Trigonal RaWF6 from first principles

The starting structure is a guess, made by putting other elements into another crystal's structure, with its cell estimated from like compounds, by learned potentials and a fit to DFT's volumes.

Method
We optimised the atoms and lattice with plane-wave r2SCAN in our DFT code, keeping the symmetry. We then ran the hybrid HSE06 (our DFT code) on the result. For comparison we relaxed it with PBEsol (our DFT code) and r2SCAN+SOC (our DFT code).

Computing times, on virtual CPUs of a shared AMD EPYC server
Method | k-points | One run
r2SCAN (our DFT code) | 8×8×8 | 60 s on 1 CPU
r2SCAN (VASP) | 8×8×8 | not given
PBEsol (our DFT code) | 8×8×8 | 34 s on 1 CPU
r2SCAN+SOC (our DFT code) | 8×8×8 | 77 s on 2 CPUs
HSE06 (our DFT code) | 8×8×8 | 50 s on 12 CPUs
One run is the wall time to compute the 8-atom cell from scratch, at fixed geometry with those k-points, plus any analysis of its bands, orbitals and charges, which differs between methods.

The density of states is a broadened average over interpolated bands, and can be 20% or more from the value at the Fermi level itself.

Structure
The crystal is trigonal (R-3m). Its primitive cell in POSCAR format:
RaWF6
1.0
3.9272 2.2674 2.3484
-3.9272 2.2674 2.3484
0 -4.5347 2.3484
F W Ra
6 1 1
Direct
0.7628 0.389 0.7628
0.2372 0.611 0.2372
0.7628 0.7628 0.389
0.2372 0.2372 0.611
0.389 0.7628 0.7628
0.611 0.2372 0.2372
0.5 0.5 0.5
0 0 0

Properties
Band gap (eV): r2SCAN gives 0.20, HSE06 gives 1.57, PBEsol gives 0.00, r2SCAN+SOC gives 0.00
Formation energy (eV/atom): r2SCAN gives −3.113, PBEsol gives −2.851, r2SCAN+SOC gives −3.121
Volume per atom (Å³): r2SCAN gives 15.68, PBEsol gives 15.59, r2SCAN+SOC gives 15.81
Bulk modulus (GPa): PBEsol gives 51
Density of states at E_F (states/eV per atom): PBEsol gives 2.04, r2SCAN+SOC gives 1.39
Shear modulus (GPa): PBEsol gives 16
Debye temperature from elasticity (K): PBEsol gives 204

The r2SCAN gap is so narrow that the bands may be crossed or inverted.

Stability
At 0 K, PBEsol finds a vibration that is very soft or unstable.